Relaxed structures from a DFT study of Cp adsorbed on Al/Ir-terminated IrAl(110)

They can include metastable forms and reference structures, such as a clean host or a free molecule. Learned potentials proposed many of the starting structures, and made any amorphous part.

A slab (Al32C5H5Ir32), relaxed in rev-vdW-DF2 with the first 32 atoms held:
74
Lattice="10.4141 0 0 -3.4714 9.8185 0 0 0 22.5" pbc="T T F"
Ir 0.868 1.227 6
Al 3.471 1.227 6
Ir 6.075 1.227 6
Al 8.678 1.227 6
Al 0 3.682 6
Ir 2.603 3.682 6
Al 5.207 3.682 6
Ir 7.81 3.682 6
Ir -0.868 6.136 6
Al 1.736 6.136 6
Ir 4.339 6.136 6
Al 6.943 6.136 6
Al -1.736 8.591 6
Ir 0.868 8.591 6
Al 3.471 8.591 6
Ir 6.075 8.591 6
Al 0 0 8.126
Ir 2.603 0 8.126
Al 5.207 0 8.126
Ir 7.81 0 8.126
Ir -0.868 2.455 8.126
Al 1.736 2.455 8.126
Ir 4.339 2.455 8.126
Al 6.943 2.455 8.126
Al -1.736 4.909 8.126
Ir 0.868 4.909 8.126
Al 3.471 4.909 8.126
Ir 6.075 4.909 8.126
Ir -2.603 7.364 8.126
Al 0 7.364 8.126
Ir 2.603 7.364 8.126
Al 5.207 7.364 8.126
Ir 0.838 1.241 10.207
Ir 6.08 1.221 10.192
Ir 2.581 3.705 10.207
Al 5.207 3.675 10.243
Ir 7.849 3.662 10.248
Ir -0.836 6.107 10.248
Ir 4.333 6.143 10.19
Al -1.729 8.593 10.243
Ir 0.875 8.589 10.192
Ir 6.066 8.595 10.19
Al 3.474 1.225 10.271
Al 8.674 1.214 10.303
Al 0 3.682 10.32
Al 1.746 6.145 10.303
Al 6.946 6.134 10.275
Al 3.471 8.591 10.255
Ir 6.022 4.885 12.248
Ir -2.599 7.422 12.248
Ir 4.352 2.472 12.267
Ir 2.634 7.412 12.289
Ir -0.88 9.801 12.267
Ir 4.304 9.774 12.29
Al 1.808 2.404 12.396
Al 6.932 2.422 12.444
Ir -0.824 2.455 12.422
Ir 0.882 4.867 12.422
Al 0.027 7.385 12.444
Al 3.47 4.934 12.479
Al 5.228 7.349 12.513
Al 6.919 9.811 12.479
Al 5.179 0.02 12.553
Al 8.562 4.992 12.584
C 0.03 2.741 14.469
C 9.071 3.185 14.514
C 0.896 3.965 14.469
C 0.022 5.113 14.513
C -1.397 4.67 14.577
H 0.369 1.822 14.951
H 8.286 2.571 14.959
H 1.876 3.95 14.951
H 0.34 6.057 14.959
H 8.347 5.144 15.299

A slab (Al32C5H5Ir32), relaxed in rev-vdW-DF2 with the first 32 atoms held:
74
Lattice="10.4141 0 0 -3.4714 9.8185 0 0 0 22.5" pbc="T T F"
Ir 0.868 1.227 6
Al 3.471 1.227 6
Ir 6.075 1.227 6
Al 8.678 1.227 6
Al 0 3.682 6
Ir 2.603 3.682 6
Al 5.207 3.682 6
Ir 7.81 3.682 6
Ir -0.868 6.136 6
Al 1.736 6.136 6
Ir 4.339 6.136 6
Al 6.943 6.136 6
Al -1.736 8.591 6
Ir 0.868 8.591 6
Al 3.471 8.591 6
Ir 6.075 8.591 6
Al 0 0 8.126
Ir 2.603 0 8.126
Al 5.207 0 8.126
Ir 7.81 0 8.126
Ir -0.868 2.455 8.126
Al 1.736 2.455 8.126
Ir 4.339 2.455 8.126
Al 6.943 2.455 8.126
Al -1.736 4.909 8.126
Ir 0.868 4.909 8.126
Al 3.471 4.909 8.126
Ir 6.075 4.909 8.126
Ir -2.603 7.364 8.126
Al 0 7.364 8.126
Ir 2.603 7.364 8.126
Al 5.207 7.364 8.126
Ir 0.865 1.228 10.194
Ir 6.11 1.204 10.23
Ir 2.601 3.681 10.194
Ir 7.817 3.68 10.195
Ir -0.862 6.13 10.195
Ir 4.309 6.148 10.203
Al -1.731 8.587 10.249
Ir 0.899 8.572 10.214
Ir 6.047 8.616 10.216
Al 3.476 1.224 10.277
Al 8.689 1.235 10.308
Al 0.003 3.68 10.26
Al 5.21 3.683 10.253
Al 1.726 6.119 10.301
Al 6.945 6.135 10.277
Al 3.472 8.595 10.312
Ir -0.831 2.493 12.288
Ir 4.365 2.476 12.264
Ir 0.85 4.863 12.292
Ir 6.066 4.885 12.272
Ir -2.577 7.384 12.268
Ir -0.882 9.786 12.258
Al 5.284 7.312 12.398
Ir 2.64 7.381 12.392
Ir 4.339 9.774 12.444
Al 0.018 0.023 12.486
Al 5.136 0.032 12.535
Al 1.771 2.431 12.523
Al 6.974 2.471 12.454
Al 3.457 4.898 12.502
Al 8.661 4.927 12.542
Al 0.011 7.33 12.472
C 2.981 7.882 14.525
C 4.2 8.752 14.465
C 7.258 0.303 14.645
H 5.163 8.38 14.827
C 1.901 8.798 14.922
C 5.824 0.281 14.964
H 7.923 1.082 15.019
H 3.062 6.933 15.063
H 0.88 8.478 15.131
H 5.231 1.159 15.217

A slab (Al32C5H5Ir32), relaxed in rev-vdW-DF2 with the first 32 atoms held:
74
Lattice="10.4141 0 0 -3.4714 9.8185 0 0 0 22.5" pbc="T T F"
Ir 0.868 1.227 6
Al 3.471 1.227 6
Ir 6.075 1.227 6
Al 8.678 1.227 6
Al 0 3.682 6
Ir 2.603 3.682 6
Al 5.207 3.682 6
Ir 7.81 3.682 6
Ir -0.868 6.136 6
Al 1.736 6.136 6
Ir 4.339 6.136 6
Al 6.943 6.136 6
Al -1.736 8.591 6
Ir 0.868 8.591 6
Al 3.471 8.591 6
Ir 6.075 8.591 6
Al 0 0 8.126
Ir 2.603 0 8.126
Al 5.207 0 8.126
Ir 7.81 0 8.126
Ir -0.868 2.455 8.126
Al 1.736 2.455 8.126
Ir 4.339 2.455 8.126
Al 6.943 2.455 8.126
Al -1.736 4.909 8.126
Ir 0.868 4.909 8.126
Al 3.471 4.909 8.126
Ir 6.075 4.909 8.126
Ir -2.603 7.364 8.126
Al 0 7.364 8.126
Ir 2.603 7.364 8.126
Al 5.207 7.364 8.126
Ir 0.866 1.226 10.194
Ir 6.081 1.225 10.195
Ir 2.573 3.694 10.203
Ir 7.817 3.676 10.195
Ir -0.836 6.117 10.214
Al 6.947 6.133 10.249
Ir 4.311 6.161 10.216
Ir 0.903 8.568 10.23
Ir 6.072 8.592 10.194
Al 3.474 1.228 10.253
Al 8.681 1.226 10.26
Al -0.01 3.664 10.301
Al 5.21 3.68 10.277
Al 1.737 6.14 10.312
Al -1.731 8.588 10.277
Al 3.483 8.599 10.308
Ir 2.63 0.022 12.264
Ir 7.848 0.038 12.288
Ir 4.331 2.43 12.272
Ir 9.528 2.409 12.292
Ir 6.102 4.929 12.268
Ir 7.797 7.331 12.259
Ir 0.904 4.927 12.392
Al 3.549 4.857 12.398
Ir 2.605 7.319 12.445
Al 5.239 0.016 12.454
Al 1.722 2.444 12.502
Al 6.925 2.473 12.542
Al -1.724 4.875 12.472
Al -0.07 7.396 12.534
Al 5.226 7.387 12.486
Al -3.435 9.795 12.523
C 1.242 5.428 14.525
C 2.465 6.291 14.464
C 2.06 7.663 14.646
H 3.427 5.913 14.823
C 0.167 6.35 14.924
C 0.626 7.649 14.967
H 2.73 8.438 15.02
H 1.318 4.478 15.064
H -0.857 6.038 15.132
H 0.039 8.53 15.22

A slab (Al32C5H5Ir32), relaxed in rev-vdW-DF2 with the first 32 atoms held:
74
Lattice="10.4141 0 0 -3.4714 9.8185 0 0 0 22.5" pbc="T T F"
Ir 0.868 1.227 6
Al 3.471 1.227 6
Ir 6.075 1.227 6
Al 8.678 1.227 6
Al 0 3.682 6
Ir 2.603 3.682 6
Al 5.207 3.682 6
Ir 7.81 3.682 6
Ir -0.868 6.136 6
Al 1.736 6.136 6
Ir 4.339 6.136 6
Al 6.943 6.136 6
Al -1.736 8.591 6
Ir 0.868 8.591 6
Al 3.471 8.591 6
Ir 6.075 8.591 6
Al 0 0 8.126
Ir 2.603 0 8.126
Al 5.207 0 8.126
Ir 7.81 0 8.126
Ir -0.868 2.455 8.126
Al 1.736 2.455 8.126
Ir 4.339 2.455 8.126
Al 6.943 2.455 8.126
Al -1.736 4.909 8.126
Ir 0.868 4.909 8.126
Al 3.471 4.909 8.126
Ir 6.075 4.909 8.126
Ir -2.603 7.364 8.126
Al 0 7.364 8.126
Ir 2.603 7.364 8.126
Al 5.207 7.364 8.126
Ir 0.874 1.221 10.192
Ir 6.046 1.24 10.207
Al 0.001 3.674 10.242
Ir 2.643 3.662 10.248
Ir 7.789 3.705 10.207
Ir -0.874 6.143 10.19
Ir 4.371 6.106 10.248
Ir 0.86 8.594 10.19
Al 3.479 8.592 10.242
Ir 6.083 8.588 10.192
Al 3.468 1.214 10.304
Al 8.682 1.225 10.271
Al 5.208 3.682 10.32
Al 1.74 6.133 10.275
Al 6.954 6.145 10.302
Al -1.735 8.591 10.255
Ir 0.816 4.882 12.247
Ir 2.611 7.421 12.247
Ir -0.852 2.47 12.266
Ir -2.572 7.411 12.289
Ir -0.902 9.773 12.29
Ir 4.33 9.799 12.266
Al 1.728 2.421 12.445
Al 7.018 2.403 12.395
Ir 4.388 2.454 12.423
Ir 6.092 4.867 12.422
Al 5.236 7.383 12.444
Al -1.735 4.933 12.478
Al 0.023 7.347 12.513
Al 1.713 9.81 12.479
Al 10.387 0.018 12.552
Al 3.353 4.992 12.589
C 5.249 2.74 14.469
C 3.874 3.179 14.514
C 6.111 3.966 14.468
C 5.235 5.112 14.512
C 3.816 4.665 14.578
H 5.592 1.821 14.948
H 7.092 3.954 14.947
H 3.093 2.563 14.961
H 5.552 6.056 14.958
H 3.15 5.133 15.307
